Relaxed surfaces of Al2VO5 (Cmcm)

Miller indices refer to the conventional cell with roughly a = 3.6 Å, b = 9.5 Å, c = 9.5 Å. A slab's termination, or an adsorbate's site, needn't be the most stable one. Unless it was free, the lattice is the bulk crystal's, which may come from another functional.

A (011) slab (24 Al, 60 O and 12 V atoms, net moment 12 μB), relaxed in r2SCAN+U:
96
Lattice="7.0921 0 0 -0.0301 13.4651 0 0 0 24.6935" pbc="T T F"
O 0.011 0.003 6.091
O 3.542 13.458 6.095
O 1.747 2.3 6.419
O 5.289 2.305 6.414
V 1.869 0.565 6.545
V 5.396 0.566 6.551
O 1.76 11.826 6.606
O 5.316 11.797 6.63
Al 3.536 11.547 6.672
Al -0.004 11.618 6.658
O 0.002 9.733 6.835
O 3.474 9.735 6.849
Al 1.757 3.705 7.512
Al 5.306 3.703 7.51
O 1.766 5.581 7.512
O 5.308 5.577 7.507
O 3.532 3.89 7.826
O 7.08 3.895 7.824
Al -0.009 5.888 8.081
Al 3.541 5.869 8.082
O 1.786 0.303 8.335
O 5.365 0.303 8.336
V -0.011 9.506 8.493
O -0.009 11.631 8.523
O 3.535 11.687 8.511
V 3.541 9.431 8.57
O -0.014 7.582 8.729
O 3.554 7.57 8.752
Al 1.774 11.897 8.839
Al 5.297 11.894 8.826
O 1.785 9.973 9.106
O 5.283 9.962 9.104
O 1.775 3.098 9.42
O 5.321 3.1 9.419
V -0.002 3.588 9.925
V 3.545 3.578 9.926
O 3.524 5.396 9.877
O 7.073 5.403 9.871
Al 1.792 1.028 9.995
Al 5.344 1.022 9.999
O 0.021 1.457 10.23
O 3.567 1.451 10.223
Al 7.07 7.148 10.546
O 1.762 12.673 10.475
O 5.319 12.663 10.47
Al 3.527 7.117 10.595
O 1.748 7.203 11.136
O 3.53 8.949 11.073
O 7.066 8.973 11.058
O 5.307 7.183 11.151
Al 1.749 9.035 11.618
O 0.027 3.491 11.723
O 3.581 3.483 11.723
Al 5.299 9.01 11.658
O 1.794 1.24 11.973
O 5.34 1.233 11.967
Al 0.021 1.67 12.2
Al 3.57 1.662 12.199
O 1.74 10.759 12.327
O 5.279 10.754 12.331
V 1.742 12.576 12.272
V 5.29 12.567 12.269
O -0.027 13.056 12.777
O 3.519 13.056 12.776
O 0.037 6.19 13.089
O 3.54 6.184 13.075
Al 0.036 4.261 13.361
Al 3.562 4.26 13.36
O 1.729 8.585 13.458
O 5.29 8.576 13.475
V 1.773 6.717 13.63
O 1.798 4.475 13.684
O 5.346 4.522 13.672
V 5.324 6.653 13.689
O 0.021 2.392 13.862
O 3.595 2.388 13.86
Al 1.729 10.287 14.122
Al 5.278 10.271 14.122
O 1.729 12.268 14.375
O 5.275 12.266 14.375
O 3.502 10.58 14.692
O 7.051 10.582 14.694
Al 3.502 12.455 14.688
Al 7.046 12.456 14.687
O 1.88 6.422 15.342
O 5.377 6.426 15.35
Al 5.363 4.548 15.534
Al 1.819 4.604 15.524
V 3.645 2.129 15.647
O 3.595 4.342 15.574
O 0.039 4.354 15.582
V 0.11 2.128 15.65
O 3.522 0.393 15.78
O 7.074 0.395 15.779
O 1.811 2.703 16.1
O 5.356 2.693 16.104

A (011) slab with H2O added as an adsorbate (24 Al, 2 H, 61 O and 12 V atoms, net moment 12 μB), relaxed in r2SCAN+U with the first 30 atoms held:
99
Lattice="7.0921 0 0 -0.0301 13.4651 0 0 0 24.6935" pbc="T T F"
O 0.011 0.003 6.091
O 3.542 13.458 6.095
O 1.747 2.3 6.419
O 5.289 2.305 6.414
V 1.869 0.565 6.545
V 5.396 0.566 6.551
O 1.76 11.826 6.606
O 5.316 11.797 6.63
Al 3.536 11.547 6.672
Al -0.004 11.618 6.658
O 0.002 9.733 6.835
O 3.474 9.735 6.849
Al 1.757 3.705 7.512
Al 5.306 3.703 7.51
O 1.766 5.581 7.512
O 5.308 5.577 7.507
O 3.532 3.89 7.826
O 7.08 3.895 7.824
Al -0.009 5.888 8.081
Al 3.541 5.869 8.082
O 1.786 0.303 8.335
O 5.365 0.303 8.336
V -0.011 9.506 8.493
O -0.009 11.631 8.523
O 3.535 11.687 8.511
V 3.541 9.431 8.57
O -0.014 7.582 8.729
O 3.554 7.57 8.752
Al 1.774 11.897 8.839
Al 5.297 11.894 8.826
O 1.777 9.98 9.108
O 5.29 9.963 9.142
O 1.781 3.092 9.409
O 5.319 3.086 9.413
V 0.004 3.564 9.879
V 3.551 3.602 9.937
O -0.007 5.378 9.859
O 3.505 5.405 9.874
Al 1.796 1.041 9.989
Al 5.347 1.036 9.992
O 0.024 1.437 10.217
O 3.571 1.485 10.234
O 1.77 12.691 10.47
O 5.312 12.68 10.466
Al 3.534 7.147 10.559
Al 7.057 7.041 10.72
O 3.519 9.024 10.975
O 5.25 7.244 11.064
O 0.003 8.926 11.109
O 1.823 7.192 11.224
Al 5.292 9.044 11.561
Al 1.78 9.084 11.563
O 0.014 3.439 11.671
O 3.587 3.563 11.754
O 5.332 1.249 11.973
O 1.806 1.262 11.974
Al 0.023 1.657 12.226
Al 3.571 1.731 12.184
O 1.737 10.793 12.3
O 5.306 10.768 12.295
V 1.763 12.605 12.264
V 5.295 12.589 12.258
O 7.07 6.182 12.594
O 3.53 13.032 12.787
O -0.015 13.109 12.762
Al 0.001 4.343 13.17
O 3.505 6.209 13.217
Al 3.56 4.329 13.448
O 1.884 8.626 13.39
O 5.254 8.601 13.435
V 1.699 6.775 13.488
O 1.687 4.593 13.739
O 3.572 2.419 13.843
O 5.422 4.591 13.768
O 0.02 2.472 13.866
V 5.428 6.792 13.865
Al 1.763 10.309 14.086
Al 5.304 10.304 14.083
O 1.746 12.27 14.368
O 5.301 12.266 14.358
O 0.127 7.159 14.639
O -0.016 10.577 14.659
O 3.53 10.589 14.675
Al -0.024 12.467 14.667
Al 3.523 12.458 14.678
O 3.572 4.255 15.518
O 5.014 6.388 15.496
V 3.638 2.121 15.626
Al 5.374 4.544 15.605
Al 1.774 4.576 15.586
O 2.168 6.396 15.555
H 0.279 7.233 15.584
O 7.077 0.41 15.744
V 0.092 2.149 15.651
H 3.128 6.505 15.674
O 3.533 0.383 15.774
O 0.03 4.428 15.909
O 1.802 2.675 16.088
O 5.345 2.675 16.103

A (011) slab with H2O added as an adsorbate (24 Al, 2 H, 61 O and 12 V atoms, net moment 12 μB), relaxed in r2SCAN+U with the first 30 atoms held:
99
Lattice="7.0921 0 0 -0.0301 13.4651 0 0 0 24.6935" pbc="T T F"
O 0.011 0.003 6.091
O 3.542 13.458 6.095
O 1.747 2.3 6.419
O 5.289 2.305 6.414
V 1.869 0.565 6.545
V 5.396 0.566 6.551
O 1.76 11.826 6.606
O 5.316 11.797 6.63
Al 3.536 11.547 6.672
Al -0.004 11.618 6.658
O 0.002 9.733 6.835
O 3.474 9.735 6.849
Al 1.757 3.705 7.512
Al 5.306 3.703 7.51
O 1.766 5.581 7.512
O 5.308 5.577 7.507
O 3.532 3.89 7.826
O 7.08 3.895 7.824
Al -0.009 5.888 8.081
Al 3.541 5.869 8.082
O 1.786 0.303 8.335
O 5.365 0.303 8.336
V -0.011 9.506 8.493
O -0.009 11.631 8.523
O 3.535 11.687 8.511
V 3.541 9.431 8.57
O -0.014 7.582 8.729
O 3.554 7.57 8.752
Al 1.774 11.897 8.839
Al 5.297 11.894 8.826
O 1.785 9.977 9.1
O 5.284 9.954 9.135
O 1.774 3.089 9.418
O 5.321 3.12 9.406
V -0.009 3.586 9.919
V 3.546 3.574 9.916
O -0.008 5.406 9.871
O 3.525 5.398 9.876
Al 1.791 1.034 10
Al 5.343 0.994 9.999
O 3.582 1.449 10.216
O 0.004 1.459 10.225
Al -0.01 7.155 10.532
O 5.313 12.645 10.475
O 1.755 12.672 10.482
Al 3.536 7.117 10.594
O 0 9.003 11.003
O 3.528 8.972 11.02
O 1.753 7.209 11.15
O 5.323 7.215 11.121
Al 1.761 9.1 11.583
Al 5.313 9.077 11.556
O 0.009 3.494 11.714
O 3.597 3.481 11.708
O 1.792 1.297 11.934
O 5.338 1.218 11.993
Al 0.032 1.669 12.203
Al 3.555 1.66 12.202
O 5.297 10.807 12.263
V 1.746 12.571 12.282
V 5.296 12.641 12.305
O 1.749 10.773 12.396
O 0.031 13.128 12.797
O 3.465 13.13 12.79
O 0.037 6.204 13.032
O 3.544 6.222 12.958
Al 0.035 4.274 13.343
Al 3.563 4.272 13.326
V 1.784 6.744 13.449
O 1.776 8.591 13.374
O 5.299 8.601 13.376
O 1.806 4.536 13.634
O 5.338 4.562 13.628
V 5.327 6.694 13.589
O 0.029 2.428 13.856
O 3.582 2.429 13.854
Al 5.278 10.269 14.025
Al 1.77 10.244 14.267
O 5.282 12.53 14.273
O 1.734 12.217 14.476
O 3.625 10.662 14.636
O 6.928 10.66 14.669
Al 3.507 12.522 14.668
Al 7.053 12.519 14.67
O 5.392 6.502 15.261
O 1.813 6.553 15.251
O 0.039 4.434 15.52
O 3.586 4.448 15.529
Al 5.358 4.621 15.484
Al 1.815 4.728 15.469
V 0.124 2.189 15.649
V 3.639 2.192 15.644
O 0.008 0.462 15.788
O 3.507 0.463 15.782
H 1.785 8.222 15.78
O 1.635 9.201 15.94
O 1.811 2.797 16.086
O 5.35 2.779 16.08
H 0.707 9.274 16.194

A (011) slab with NH3 added as an adsorbate (24 Al, 3 H, 1 N, 60 O and 12 V atoms, net moment 12 μB), relaxed in r2SCAN+U with the first 30 atoms held:
100
Lattice="7.0921 0 0 -0.0301 13.4651 0 0 0 24.6935" pbc="T T F"
O 0.011 0.003 6.091
O 3.542 13.458 6.095
O 1.747 2.3 6.419
O 5.289 2.305 6.414
V 1.869 0.565 6.545
V 5.396 0.566 6.551
O 1.76 11.826 6.606
O 5.316 11.797 6.63
Al 3.536 11.547 6.672
Al -0.004 11.618 6.658
O 0.002 9.733 6.835
O 3.474 9.735 6.849
Al 1.757 3.705 7.512
Al 5.306 3.703 7.51
O 1.766 5.581 7.512
O 5.308 5.577 7.507
O 3.532 3.89 7.826
O 7.08 3.895 7.824
Al -0.009 5.888 8.081
Al 3.541 5.869 8.082
O 1.786 0.303 8.335
O 5.365 0.303 8.336
V -0.011 9.506 8.493
O -0.009 11.631 8.523
O 3.535 11.687 8.511
V 3.541 9.431 8.57
O -0.014 7.582 8.729
O 3.554 7.57 8.752
Al 1.774 11.897 8.839
Al 5.297 11.894 8.826
O 1.785 9.974 9.105
O 5.282 9.963 9.103
O 1.776 3.094 9.422
O 5.321 3.106 9.426
V 0 3.592 9.933
V 3.543 3.581 9.933
O 3.526 5.397 9.877
O 7.07 5.405 9.872
Al 1.792 1.032 9.991
Al 5.343 1.026 9.998
O 0.02 1.46 10.23
O 3.568 1.452 10.224
Al 7.069 7.148 10.544
O 1.763 12.676 10.472
O 5.319 12.667 10.47
Al 3.528 7.114 10.597
O 7.067 8.976 11.048
O 1.747 7.2 11.131
O 5.309 7.188 11.145
O 3.53 8.95 11.064
Al 1.75 9.037 11.609
Al 5.3 9.012 11.647
O 0.054 3.496 11.731
O 3.552 3.486 11.732
O 1.794 1.234 11.97
O 5.341 1.239 11.967
Al 0.023 1.673 12.193
Al 3.568 1.664 12.192
O 1.741 10.765 12.315
O 5.28 10.752 12.325
V 1.743 12.58 12.268
V 5.29 12.567 12.267
O -0.029 13.051 12.777
O 3.521 13.055 12.773
O 3.555 6.189 13.047
O 0.025 6.192 13.074
Al 0.055 4.259 13.388
Al 3.545 4.26 13.386
O 1.725 8.592 13.434
O 5.284 8.572 13.47
O 5.346 4.507 13.643
V 1.766 6.706 13.602
O 1.799 4.516 13.729
V 5.315 6.652 13.669
O 0.036 2.379 13.858
O 3.581 2.374 13.857
Al 1.73 10.281 14.105
Al 5.277 10.269 14.113
O 1.731 12.265 14.371
O 5.277 12.255 14.371
O 3.501 10.572 14.694
O 7.053 10.574 14.695
Al 3.504 12.449 14.684
Al 7.048 12.449 14.682
O 5.396 6.405 15.346
O 1.905 6.511 15.305
O 0.034 4.343 15.543
O 3.599 4.336 15.528
Al 5.363 4.523 15.49
V 0.106 2.112 15.64
V 3.619 2.114 15.633
Al 1.821 4.68 15.649
O 3.543 0.371 15.794
O 7.072 0.375 15.791
O 1.812 2.642 16.117
O 5.353 2.679 16.106
N 1.828 5.172 17.617
H 2.6 5.816 17.75
H 0.978 5.686 17.818
H 1.914 4.409 18.278

A (011) slab with NH3 added as an adsorbate (24 Al, 3 H, 1 N, 60 O and 12 V atoms, net moment 12 μB), relaxed in r2SCAN+U with the first 30 atoms held:
100
Lattice="7.0921 0 0 -0.0301 13.4651 0 0 0 24.6935" pbc="T T F"
O 0.011 0.003 6.091
O 3.542 13.458 6.095
O 1.747 2.3 6.419
O 5.289 2.305 6.414
V 1.869 0.565 6.545
V 5.396 0.566 6.551
O 1.76 11.826 6.606
O 5.316 11.797 6.63
Al 3.536 11.547 6.672
Al -0.004 11.618 6.658
O 0.002 9.733 6.835
O 3.474 9.735 6.849
Al 1.757 3.705 7.512
Al 5.306 3.703 7.51
O 1.766 5.581 7.512
O 5.308 5.577 7.507
O 3.532 3.89 7.826
O 7.08 3.895 7.824
Al -0.009 5.888 8.081
Al 3.541 5.869 8.082
O 1.786 0.303 8.335
O 5.365 0.303 8.336
V -0.011 9.506 8.493
O -0.009 11.631 8.523
O 3.535 11.687 8.511
V 3.541 9.431 8.57
O -0.014 7.582 8.729
O 3.554 7.57 8.752
Al 1.774 11.897 8.839
Al 5.297 11.894 8.826
O 1.786 9.973 9.104
O 5.283 9.962 9.103
O 1.778 3.099 9.416
O 5.318 3.097 9.418
V -0.002 3.573 9.91
V 3.545 3.588 9.934
O -0.012 5.395 9.871
O 3.526 5.4 9.876
Al 1.785 1.028 9.999
Al 5.35 1.023 10.003
O 0.02 1.453 10.224
O 3.566 1.46 10.231
Al -0.014 7.139 10.55
O 1.755 12.671 10.476
O 5.317 12.662 10.472
Al 3.534 7.121 10.588
O 1.761 7.199 11.135
O 5.31 7.179 11.147
O 3.539 8.948 11.075
O -0.016 8.964 11.069
Al 1.761 9.026 11.626
O 0.024 3.46 11.703
O 3.578 3.518 11.737
Al 5.308 9.001 11.664
O 1.795 1.233 11.978
O 5.335 1.226 11.973
Al 3.566 1.691 12.18
Al 0.017 1.662 12.266
O 5.297 10.747 12.334
O 1.761 10.754 12.331
V 1.769 12.573 12.272
V 5.294 12.564 12.268
O 3.531 13.021 12.788
O -0.014 13.062 12.779
O 0.04 6.189 13.067
O 3.541 6.18 13.128
Al 0.036 4.226 13.297
Al 3.559 4.269 13.421
O 1.746 8.578 13.466
O 5.301 8.568 13.483
V 1.765 6.708 13.646
O 1.758 4.483 13.712
O 5.384 4.526 13.697
V 5.342 6.644 13.718
O 3.579 2.386 13.839
O 0.012 2.421 13.909
Al 1.755 10.282 14.125
Al 5.295 10.264 14.122
O 1.753 12.257 14.383
O 5.303 12.258 14.382
Al -0.02 12.44 14.647
O -0.02 10.572 14.696
O 3.526 10.574 14.707
Al 3.53 12.458 14.708
O 1.808 6.415 15.368
O 5.422 6.418 15.375
O 3.585 4.399 15.484
Al 1.789 4.596 15.548
V 3.565 2.136 15.615
Al 5.367 4.526 15.554
O 0.025 0.416 15.719
O 3.564 0.365 15.821
V 0.039 2.127 15.804
O 0.027 4.288 15.843
O 1.887 2.724 16.121
O 5.264 2.701 16.119
N 0.054 2.023 17.996
H 0.882 1.524 18.301
H 6.32 1.536 18.32
H 0.066 2.95 18.405

A (011) slab with NH3 added as an adsorbate (24 Al, 3 H, 1 N, 60 O and 12 V atoms, net moment 12 μB), relaxed in r2SCAN+U with the first 30 atoms held:
100
Lattice="7.0921 0 0 -0.0301 13.4651 0 0 0 24.6935" pbc="T T F"
O 0.011 0.003 6.091
O 3.542 13.458 6.095
O 1.747 2.3 6.419
O 5.289 2.305 6.414
V 1.869 0.565 6.545
V 5.396 0.566 6.551
O 1.76 11.826 6.606
O 5.316 11.797 6.63
Al 3.536 11.547 6.672
Al -0.004 11.618 6.658
O 0.002 9.733 6.835
O 3.474 9.735 6.849
Al 1.757 3.705 7.512
Al 5.306 3.703 7.51
O 1.766 5.581 7.512
O 5.308 5.577 7.507
O 3.532 3.89 7.826
O 7.08 3.895 7.824
Al -0.009 5.888 8.081
Al 3.541 5.869 8.082
O 1.786 0.303 8.335
O 5.365 0.303 8.336
V -0.011 9.506 8.493
O -0.009 11.631 8.523
O 3.535 11.687 8.511
V 3.541 9.431 8.57
O -0.014 7.582 8.729
O 3.554 7.57 8.752
Al 1.774 11.897 8.839
Al 5.297 11.894 8.826
O 1.783 9.975 9.109
O 5.285 9.963 9.113
O 1.774 3.095 9.428
O 5.325 3.101 9.426
V 3.55 3.577 9.917
O 3.522 5.391 9.877
O 7.075 5.399 9.871
Al 1.799 1.039 9.994
Al 5.342 1.03 10
V 0.001 3.593 9.951
O 0.021 1.457 10.243
O 3.571 1.464 10.226
O 1.767 12.683 10.469
O 5.317 12.67 10.467
Al 3.532 7.12 10.587
Al 7.065 7.134 10.557
O 3.53 8.966 11.04
O 1.755 7.198 11.13
O 5.298 7.216 11.078
O -0.013 8.966 11.077
Al 1.768 9.032 11.582
Al 5.295 9 11.615
O 3.577 3.494 11.725
O 0.025 3.489 11.757
O 1.802 1.234 11.979
O 5.337 1.226 11.978
Al 0.022 1.67 12.203
Al 3.571 1.69 12.241
O 5.294 10.742 12.308
O 1.768 10.763 12.294
V 1.764 12.582 12.26
V 5.311 12.565 12.258
O -0.009 13.034 12.772
O 3.542 13.036 12.789
O 0.001 6.089 12.985
O 3.474 6.216 13.214
Al 3.563 4.352 13.286
Al 0.006 4.232 13.445
O 1.824 8.593 13.417
O 5.301 8.584 13.484
V 1.689 6.74 13.699
O 1.813 4.464 13.808
O 5.297 4.455 13.821
O 0.018 2.353 13.876
O 3.561 2.389 13.899
V 5.53 6.802 14.008
Al 1.791 10.295 14.074
Al 5.305 10.295 14.094
O 1.769 12.236 14.361
O 5.313 12.227 14.37
O 0.004 10.535 14.671
O 3.54 10.558 14.682
Al -0.003 12.413 14.686
Al 3.539 12.43 14.671
N 0.117 7.417 14.988
H 0.154 8.42 15.134
V 0.041 2.01 15.644
Al 1.83 4.429 15.648
O 0.029 4.458 15.608
O 2.232 6.25 15.618
O 4.967 6.271 15.573
V 3.6 2.084 15.705
Al 5.317 4.441 15.654
H 3.2 6.365 15.729
O 0.02 0.262 15.837
O 3.562 0.36 15.772
H 0.179 6.968 15.892
O 3.577 4.065 16.024
O 1.711 2.586 16.121
O 5.44 2.589 16.132

A (011) slab with NH3 added as an adsorbate (24 Al, 3 H, 1 N, 60 O and 12 V atoms, net moment 12 μB), relaxed in r2SCAN+U with the first 30 atoms held:
100
Lattice="7.0921 0 0 -0.0301 13.4651 0 0 0 24.6935" pbc="T T F"
O 0.011 0.003 6.091
O 3.542 13.458 6.095
O 1.747 2.3 6.419
O 5.289 2.305 6.414
V 1.869 0.565 6.545
V 5.396 0.566 6.551
O 1.76 11.826 6.606
O 5.316 11.797 6.63
Al 3.536 11.547 6.672
Al -0.004 11.618 6.658
O 0.002 9.733 6.835
O 3.474 9.735 6.849
Al 1.757 3.705 7.512
Al 5.306 3.703 7.51
O 1.766 5.581 7.512
O 5.308 5.577 7.507
O 3.532 3.89 7.826
O 7.08 3.895 7.824
Al -0.009 5.888 8.081
Al 3.541 5.869 8.082
O 1.786 0.303 8.335
O 5.365 0.303 8.336
V -0.011 9.506 8.493
O -0.009 11.631 8.523
O 3.535 11.687 8.511
V 3.541 9.431 8.57
O -0.014 7.582 8.729
O 3.554 7.57 8.752
Al 1.774 11.897 8.839
Al 5.297 11.894 8.826
O 1.786 9.978 9.089
O 5.284 9.952 9.141
O 1.775 3.091 9.419
O 5.322 3.121 9.408
V -0.007 3.586 9.92
V 3.547 3.575 9.917
O -0.005 5.406 9.872
O 3.52 5.398 9.878
Al 1.793 1.033 9.999
Al 5.345 0.994 9.998
O 3.583 1.449 10.213
O 0.006 1.457 10.222
Al -0.008 7.155 10.536
O 5.314 12.644 10.475
O 1.756 12.668 10.48
Al 3.531 7.119 10.594
O 0.001 8.996 11.021
O 3.521 8.966 11.039
O 5.32 7.211 11.119
O 1.752 7.205 11.167
Al 1.758 9.081 11.623
Al 5.31 9.068 11.562
O 0.006 3.489 11.717
O 3.6 3.48 11.712
O 1.795 1.296 11.931
O 5.339 1.218 11.987
Al 0.034 1.664 12.199
Al 3.557 1.657 12.198
O 5.294 10.802 12.27
V 1.751 12.562 12.279
V 5.298 12.642 12.304
O 1.756 10.763 12.413
O 0.041 13.127 12.787
O 3.463 13.126 12.782
O 3.542 6.211 12.995
O 0.037 6.194 13.059
Al 0.034 4.265 13.347
Al 3.562 4.264 13.332
O 1.756 8.588 13.425
O 5.296 8.585 13.386
V 1.782 6.735 13.5
O 1.804 4.508 13.645
O 5.338 4.55 13.641
V 5.326 6.678 13.616
O 0.026 2.413 13.859
O 3.587 2.413 13.858
Al 5.288 10.251 14.018
Al 1.748 10.264 14.291
O 5.288 12.597 14.256
O 1.741 12.221 14.48
O 3.663 10.687 14.657
O 6.914 10.684 14.654
Al 3.518 12.536 14.658
Al 7.054 12.533 14.658
O 1.815 6.496 15.282
O 5.384 6.481 15.288
O 0.034 4.405 15.538
O 3.589 4.416 15.546
Al 5.358 4.596 15.497
Al 1.814 4.683 15.48
V 3.638 2.177 15.647
V 0.118 2.175 15.652
O 0.017 0.446 15.809
O 3.503 0.448 15.805
H 1.781 8.315 15.922
O 1.811 2.775 16.099
O 5.351 2.751 16.095
N 1.742 9.335 16.087
H 0.895 9.525 16.612
H 2.541 9.582 16.658

A (011) slab (24 Al, 60 O and 12 V atoms, net moment 12 μB), relaxed in r2SCAN+U with the first 30 atoms held:
96
Lattice="7.0921 0 0 -0.0301 13.4651 0 0 0 24.6935" pbc="T T F"
O 0.011 0.003 6.091
O 3.542 13.458 6.095
O 1.747 2.3 6.419
O 5.289 2.305 6.414
V 1.869 0.565 6.545
V 5.396 0.566 6.551
O 1.76 11.826 6.606
O 5.316 11.797 6.63
Al 3.536 11.547 6.672
Al -0.004 11.618 6.658
O 0.002 9.733 6.835
O 3.474 9.735 6.849
Al 1.757 3.705 7.512
Al 5.306 3.703 7.51
O 1.766 5.581 7.512
O 5.308 5.577 7.507
O 3.532 3.89 7.826
O 7.08 3.895 7.824
Al -0.009 5.888 8.081
Al 3.541 5.869 8.082
O 1.786 0.303 8.335
O 5.365 0.303 8.336
V -0.011 9.506 8.493
O -0.009 11.631 8.523
O 3.535 11.687 8.511
V 3.541 9.431 8.57
O -0.014 7.582 8.729
O 3.554 7.57 8.752
Al 1.774 11.897 8.839
Al 5.297 11.894 8.826
O 1.786 9.977 9.099
O 5.283 9.958 9.118
O 1.776 3.082 9.423
O 5.322 3.118 9.411
V -0.007 3.589 9.923
V 3.55 3.578 9.922
O -0.009 5.405 9.872
O 3.521 5.397 9.878
Al 1.794 1.047 9.989
Al 5.345 0.995 10
O 3.584 1.449 10.224
O 0.006 1.458 10.231
Al -0.012 7.152 10.544
O 5.315 12.635 10.474
O 1.759 12.692 10.472
Al 3.53 7.119 10.598
O -0.011 8.988 11.035
O 1.753 7.213 11.145
O 5.315 7.201 11.134
O 3.53 8.962 11.052
Al 5.308 9.041 11.608
Al 1.757 9.058 11.609
O 0.014 3.494 11.72
O 3.6 3.483 11.717
O 1.795 1.282 11.949
O 5.341 1.208 11.995
Al 0.028 1.671 12.204
Al 3.564 1.663 12.205
O 1.75 10.787 12.32
O 5.291 10.789 12.275
V 1.749 12.607 12.267
V 5.297 12.609 12.29
O 0.009 13.115 12.796
O 3.492 13.118 12.791
O 3.551 6.207 13.035
O 0.039 6.209 13.061
Al 3.571 4.278 13.341
Al 0.04 4.28 13.35
O 5.291 8.604 13.428
O 1.732 8.615 13.451
V 1.776 6.736 13.603
V 5.325 6.682 13.65
O 1.807 4.502 13.663
O 5.35 4.543 13.658
O 0.029 2.414 13.86
O 3.597 2.412 13.858
Al 1.734 10.32 14.108
Al 5.281 10.287 14.071
O 5.283 12.356 14.312
O 1.737 12.264 14.403
O 3.538 10.618 14.662
O 7.026 10.62 14.663
Al 3.504 12.494 14.672
Al 7.059 12.494 14.672
O 1.899 6.452 15.311
O 5.399 6.461 15.316
Al 1.83 4.632 15.506
Al 5.372 4.588 15.517
V 0.117 2.157 15.647
V 3.655 2.16 15.645
O 0.049 4.389 15.561
O 3.603 4.374 15.566
O 3.535 0.423 15.778
O 7.079 0.423 15.781
O 1.818 2.734 16.093
O 5.367 2.729 16.098
